Relaxed structures: Pm-3n V3Ge(100) on P-3m1 Nd2O3(0001)

3 cells of V3Ge(100) on 5 of Nd2O3(0001), with [011] along [1-100]; the film is strained by −0.5% and −4.3% in the plane and +2.0% along its normal. The learned potential PET-MAD placed the film on the substrate, for up to three pairs of terminations. DFT then relaxed up to 6 Å on each side of the interface, with the rest of the substrate held and the rest of the film rigid, and the same atoms of each slab alone.

The interface (15 Ge, 40 Nd, 60 O and 45 V atoms), relaxed in r2SCAN+rVV10:
160
Lattice="0 6.6531 0 -9.6029 -3.3266 0 0 0 50.4" pbc="T T F"
O -5.762 -1.111 7.359
O -7.683 2.216 7.359
O -3.842 2.216 7.359
O 0 2.216 7.359
O -1.921 5.543 7.359
Nd -7.684 -2.221 8.041
Nd -5.763 1.106 8.041
Nd -1.922 1.106 8.041
Nd -3.843 4.432 8.041
Nd -0.001 4.432 8.041
O -9.6 -3.32 9.61
O -7.679 0.006 9.61
O -3.838 0.006 9.61
O -5.758 3.333 9.61
O -1.917 3.333 9.61
Nd -5.764 -1.11 11.143
Nd -7.685 2.217 11.143
Nd -3.843 2.217 11.143
Nd -0.002 2.217 11.143
Nd -1.923 5.543 11.143
O -7.681 -2.217 11.838
O -9.601 1.11 11.838
O -5.76 1.11 11.838
O -1.919 1.11 11.838
O -3.839 4.436 11.838
O -5.762 -1.109 13.648
O -7.682 2.218 13.648
O -3.841 2.218 13.648
O 0 2.218 13.648
O -1.921 5.544 13.648
Nd -7.682 -2.218 14.291
Nd -5.762 1.109 14.291
Nd -1.921 1.109 14.291
Nd -3.841 4.435 14.291
Nd 0 4.435 14.291
O -7.682 0 15.768
O -3.841 0 15.768
O 0 0 15.768
O -5.762 3.327 15.768
O -1.921 3.327 15.768
Nd -5.762 -1.109 17.245
Nd -7.682 2.218 17.245
Nd -3.841 2.218 17.245
Nd 0 2.218 17.245
Nd -1.921 5.544 17.245
O -7.682 -2.218 17.888
O -5.762 1.109 17.888
O -1.921 1.109 17.888
O -3.841 4.435 17.888
O 0 4.435 17.888
O -5.762 -1.109 19.632
O -7.682 2.218 19.632
O -3.841 2.218 19.632
O 0 2.218 19.632
O -1.921 5.544 19.632
Nd -7.682 -2.218 20.274
Nd -5.762 1.109 20.274
Nd -1.921 1.109 20.274
Nd -3.841 4.435 20.274
Nd 0 4.435 20.274
O -7.682 0 21.752
O -3.841 0 21.752
O 0 0 21.752
O -5.762 3.327 21.752
O -1.921 3.327 21.752
Nd -5.762 -1.109 23.229
Nd -7.682 2.218 23.229
Nd -3.841 2.218 23.229
Nd 0 2.218 23.229
Nd -1.921 5.544 23.229
O -7.682 -2.218 23.871
O -5.762 1.109 23.871
O -1.921 1.109 23.871
O -3.841 4.435 23.871
O 0 4.435 23.871
O -5.752 -1.119 25.617
O -3.873 2.192 25.597
O -7.713 2.239 25.702
O -1.847 5.605 25.739
O -9.591 -1.144 25.772
Nd -7.616 -2.191 26.264
Nd -5.788 1.093 26.319
Nd -1.998 1.195 26.31
Nd -3.804 4.415 26.298
Nd -9.598 1.054 26.363
O -2.208 3.424 27.706
O -7.255 0.13 27.897
O -4.066 -0.301 27.962
O -5.361 3.123 28.038
O -7.922 -2.454 28.516
O -1.641 0.912 28.636
O -9.521 1.318 28.696
Nd -5.92 -1.282 29.141
Nd -3.722 1.949 29.23
Nd -1.948 5.373 29.235
Nd -9.583 -1.086 29.401
Nd -7.59 2.137 29.62
O -5.743 0.707 30.407
O -2.674 3.584 30.603
O -9.187 -3.048 30.692
Ge -2.692 0.369 32.134
V -5.128 1.215 32.132
Ge -5.889 3.75 32.105
V -8.298 -2.115 32.211
V -6.679 -0.395 32.167
Ge -9.09 0.384 32.169
V -3.459 2.88 32.245
V -1.932 4.497 32.245
V -0.279 6.199 32.243
V -4.3 -1.263 33.211
V -7.475 2.058 33.244
V -1.091 2.033 33.269
V -6.651 -2.101 34.495
V -8.31 -0.438 34.512
V -1.93 -0.448 34.524
Ge -5.884 0.388 34.528
V -3.456 1.209 34.521
V -5.136 2.885 34.503
V -0.266 4.537 34.532
Ge -9.086 -2.94 34.559
Ge -2.7 3.71 34.575
V -4.297 -1.274 35.711
V -7.486 2.045 35.703
V -1.093 2.044 35.716
V -8.324 -2.108 36.914
V -6.652 -0.445 36.913
Ge -9.091 0.385 36.933
Ge -2.691 0.385 36.937
V -5.13 1.216 36.908
V -3.458 2.878 36.925
Ge -5.89 3.713 36.925
V -1.927 4.543 36.917
V -0.251 6.209 36.925
V -4.289 -1.277 38.119
V -7.49 2.049 38.119
V -1.088 2.049 38.119
Ge -9.088 -2.939 39.283
V -6.661 -2.112 39.34
V -8.316 -0.441 39.338
V -1.914 -0.441 39.338
Ge -5.888 0.388 39.283
V -3.46 1.215 39.34
V -5.115 2.885 39.338
Ge -2.687 3.714 39.283
V -0.259 4.542 39.34
V -4.288 -1.277 40.623
V -7.489 2.049 40.623
V -1.087 2.049 40.623
V -8.356 -2.158 41.672
V -6.627 -0.396 41.661
V -5.155 1.169 41.672
V -3.426 2.931 41.661
V -1.954 4.495 41.672
V -0.225 6.257 41.661
Ge -9.092 0.387 41.818
Ge -2.69 0.387 41.818
Ge -5.891 3.714 41.818
V -4.294 -1.273 42.836
V -7.495 2.054 42.836
V -1.093 2.054 42.836

The strained slab of Pm-3n V3Ge(100) alone (15 Ge and 45 V atoms), relaxed in r2SCAN+rVV10:
60
Lattice="0 6.6531 0 -9.6029 -3.3266 0 0 0 24" pbc="T T F"
Ge -9.062 0.37 6.593
Ge -2.666 0.367 6.603
Ge -5.854 3.698 6.603
V -8.274 -2.118 6.828
V -6.559 -0.356 6.754
V -5.15 1.116 6.788
V -3.369 2.95 6.787
V -1.96 4.421 6.755
V -0.246 6.184 6.827
V -4.26 -1.294 7.726
V -1.035 2.004 7.686
V -7.484 2.06 7.686
V -6.63 -2.118 9.032
V -8.281 -0.458 9.033
V -1.889 -0.47 9.029
V -3.435 1.198 9.029
V -5.083 2.867 9.027
V -0.237 4.523 9.035
Ge -9.061 -2.958 9.106
Ge -5.864 0.377 9.12
Ge -2.655 3.688 9.12
V -4.26 -1.295 10.248
V -7.465 2.042 10.238
V -1.054 2.022 10.238
V -8.297 -2.112 11.434
V -6.626 -0.476 11.435
Ge -9.062 0.369 11.43
Ge -2.659 0.369 11.431
V -5.093 1.217 11.441
V -3.428 2.848 11.44
Ge -5.861 3.695 11.431
V -1.894 4.541 11.435
V -0.223 6.177 11.434
V -4.261 -1.295 12.622
V -7.462 2.032 12.622
V -1.06 2.032 12.622
Ge -9.06 -2.956 13.787
V -6.633 -2.129 13.843
V -8.288 -0.459 13.842
V -1.886 -0.459 13.842
Ge -5.859 0.37 13.787
V -3.432 1.198 13.843
V -5.087 2.868 13.842
Ge -2.658 3.697 13.787
V -0.231 4.524 13.843
V -4.26 -1.295 15.127
V -7.461 2.032 15.127
V -1.059 2.032 15.127
V -8.328 -2.175 16.176
V -6.598 -0.413 16.164
V -5.127 1.151 16.176
V -3.397 2.913 16.164
V -1.926 4.478 16.176
V -0.196 6.24 16.164
Ge -9.063 0.37 16.322
Ge -2.661 0.37 16.322
Ge -5.862 3.696 16.322
V -4.265 -1.29 17.34
V -7.466 2.036 17.34
V -1.064 2.036 17.34

The interface (15 Ge, 40 Nd, 60 O and 45 V atoms), relaxed in r2SCAN+rVV10:
160
Lattice="0 6.6531 0 -9.6029 -3.3266 0 0 0 50.4" pbc="T T F"
O -5.762 -1.111 7.524
O -7.683 2.216 7.524
O -3.842 2.216 7.524
O 0 2.216 7.524
O -1.921 5.543 7.524
Nd -7.684 -2.221 8.206
Nd -5.763 1.106 8.206
Nd -1.922 1.106 8.206
Nd -3.843 4.432 8.206
Nd -0.001 4.432 8.206
O -9.6 -3.32 9.775
O -7.679 0.006 9.775
O -3.838 0.006 9.775
O -5.758 3.333 9.775
O -1.917 3.333 9.775
Nd -5.764 -1.11 11.308
Nd -7.685 2.217 11.308
Nd -3.843 2.217 11.308
Nd -0.002 2.217 11.308
Nd -1.923 5.543 11.308
O -7.681 -2.217 12.003
O -9.601 1.11 12.003
O -5.76 1.11 12.003
O -1.919 1.11 12.003
O -3.839 4.436 12.003
O -5.762 -1.109 13.813
O -7.682 2.218 13.813
O -3.841 2.218 13.813
O 0 2.218 13.813
O -1.921 5.544 13.813
Nd -7.682 -2.218 14.456
Nd -5.762 1.109 14.456
Nd -1.921 1.109 14.456
Nd -3.841 4.435 14.456
Nd 0 4.435 14.456
O -7.682 0 15.933
O -3.841 0 15.933
O 0 0 15.933
O -5.762 3.327 15.933
O -1.921 3.327 15.933
Nd -5.762 -1.109 17.411
Nd -7.682 2.218 17.411
Nd -3.841 2.218 17.411
Nd 0 2.218 17.411
Nd -1.921 5.544 17.411
O -7.682 -2.218 18.053
O -5.762 1.109 18.053
O -1.921 1.109 18.053
O -3.841 4.435 18.053
O 0 4.435 18.053
O -5.762 -1.109 19.797
O -7.682 2.218 19.797
O -3.841 2.218 19.797
O 0 2.218 19.797
O -1.921 5.544 19.797
Nd -7.682 -2.218 20.439
Nd -5.762 1.109 20.439
Nd -1.921 1.109 20.439
Nd -3.841 4.435 20.439
Nd 0 4.435 20.439
O -7.682 0 21.917
O -3.841 0 21.917
O 0 0 21.917
O -5.762 3.327 21.917
O -1.921 3.327 21.917
Nd -5.762 -1.109 23.394
Nd -7.682 2.218 23.394
Nd -3.841 2.218 23.394
Nd 0 2.218 23.394
Nd -1.921 5.544 23.394
O -7.682 -2.218 24.036
O -5.762 1.109 24.036
O -1.921 1.109 24.036
O -3.841 4.435 24.036
O 0 4.435 24.036
O -5.669 -1.094 25.749
O -7.672 2.193 25.786
O -3.868 2.167 25.806
O -0.061 2.309 25.767
O -1.939 5.507 25.943
Nd -7.67 -2.161 26.386
Nd -9.549 1.147 26.467
Nd -5.801 1.075 26.457
Nd -1.89 1.127 26.478
Nd -3.875 4.353 26.462
O -9.389 -2.889 27.849
O -7.493 -0.207 27.839
O -6.044 3.439 27.959
O -2.244 2.966 28.134
O -3.884 -0.178 28.197
O -0.051 4.561 28.893
Nd -9.567 -1.005 29.281
Nd -5.845 -1.185 29.403
Nd -7.822 2.498 29.373
Nd -2.121 5.24 29.451
Nd -3.736 1.81 29.723
O -6.018 1.106 30.002
O -1.607 0.775 30.064
O -4.045 4.092 30.096
O -7.798 -2.024 30.364
V -1.004 0.559 31.818
V -6.566 1.036 31.8
V -3.957 4.083 31.95
V -7.914 -1.837 32.287
Ge -8.697 2.328 32.842
Ge -5.542 -0.955 33.037
V -9.419 -0.219 33.044
Ge -2.306 2.41 33.028
V -1.524 4.864 33.031
V -3.047 -0.145 33.077
V -4.709 1.583 33.148
V -6.308 3.226 33.175
V -7.141 0.696 34.149
V -0.693 0.717 34.153
V -3.899 4.074 34.257
V -6.299 -1.795 35.416
Ge -8.713 -0.953 35.439
V -4.745 -0.127 35.43
V -3.056 1.54 35.431
V -9.461 1.56 35.368
V -7.947 3.189 35.365
V -1.523 3.216 35.412
Ge -2.293 5.716 35.438
Ge -5.51 2.361 35.477
V -7.131 0.712 36.591
V -0.712 0.722 36.589
V -3.91 4.055 36.626
V -7.942 -1.776 37.816
Ge -5.512 -0.945 37.816
V -9.485 -0.114 37.814
V -3.083 -0.114 37.814
V -4.742 1.55 37.816
Ge -8.713 2.382 37.816
Ge -2.311 2.382 37.816
V -6.284 3.212 37.814
V -1.54 4.877 37.816
V -7.114 0.717 39.029
V -0.713 0.717 39.029
V -3.913 4.043 39.029
Ge -8.715 -0.947 40.149
Ge -5.514 2.38 40.149
Ge -2.313 5.706 40.149
V -6.287 -1.784 40.206
V -4.74 -0.107 40.211
V -9.488 1.543 40.206
V -3.086 1.543 40.206
V -7.941 3.22 40.211
V -1.539 3.22 40.211
V -7.117 0.721 41.494
V -0.715 0.721 41.494
V -3.916 4.048 41.494
V -8.016 -1.674 42.515
V -9.419 -0.222 42.512
V -3.017 -0.222 42.512
V -4.815 1.652 42.515
V -6.218 3.105 42.512
V -1.614 4.979 42.515
Ge -5.519 -0.943 42.587
Ge -8.72 2.384 42.587
Ge -2.318 2.384 42.587

The strained slab of Pm-3n V3Ge(100) alone (15 Ge and 45 V atoms), relaxed in r2SCAN+rVV10:
60
Lattice="0 6.6531 0 -9.6029 -3.3266 0 0 0 24" pbc="T T F"
V -0.701 0.684 6.651
V -7.019 0.779 6.659
V -3.967 3.947 6.657
Ge -5.498 -0.97 7.732
Ge -2.3 2.346 7.727
Ge -8.702 2.358 7.738
V -7.975 -1.759 7.842
V -9.437 -0.17 7.844
V -3.023 -0.175 7.835
V -4.76 1.522 7.842
V -6.253 3.19 7.843
V -1.557 4.864 7.836
V -7.107 0.692 8.882
V -0.7 0.689 8.886
V -3.893 4.016 8.873
V -6.273 -1.797 10.17
Ge -8.703 -0.973 10.215
V -4.727 -0.145 10.169
V -9.482 1.53 10.168
V -3.074 1.523 10.165
Ge -5.499 2.356 10.197
V -7.923 3.184 10.168
V -1.524 3.174 10.164
Ge -2.3 5.678 10.205
V -7.096 0.695 11.384
V -0.703 0.687 11.386
V -3.903 4.016 11.384
V -7.93 -1.803 12.57
Ge -5.5 -0.971 12.569
V -9.473 -0.141 12.568
V -3.071 -0.141 12.568
V -4.729 1.523 12.57
Ge -8.701 2.355 12.569
Ge -2.299 2.355 12.569
V -6.271 3.185 12.568
V -1.528 4.85 12.57
V -7.102 0.69 13.782
V -0.7 0.69 13.782
V -3.901 4.016 13.782
Ge -8.703 -0.974 14.902
Ge -5.502 2.353 14.902
Ge -2.301 5.679 14.902
V -6.275 -1.81 14.959
V -4.728 -0.134 14.964
V -9.476 1.516 14.959
V -3.074 1.516 14.959
V -7.929 3.193 14.964
V -1.526 3.193 14.964
V -7.105 0.694 16.247
V -0.703 0.694 16.247
V -3.904 4.021 16.247
V -8.004 -1.701 17.268
Ge -5.506 -0.97 17.34
V -9.407 -0.249 17.265
V -3.005 -0.249 17.265
V -4.803 1.625 17.268
Ge -8.708 2.357 17.34
Ge -2.305 2.357 17.34
V -6.206 3.078 17.265
V -1.602 4.952 17.268
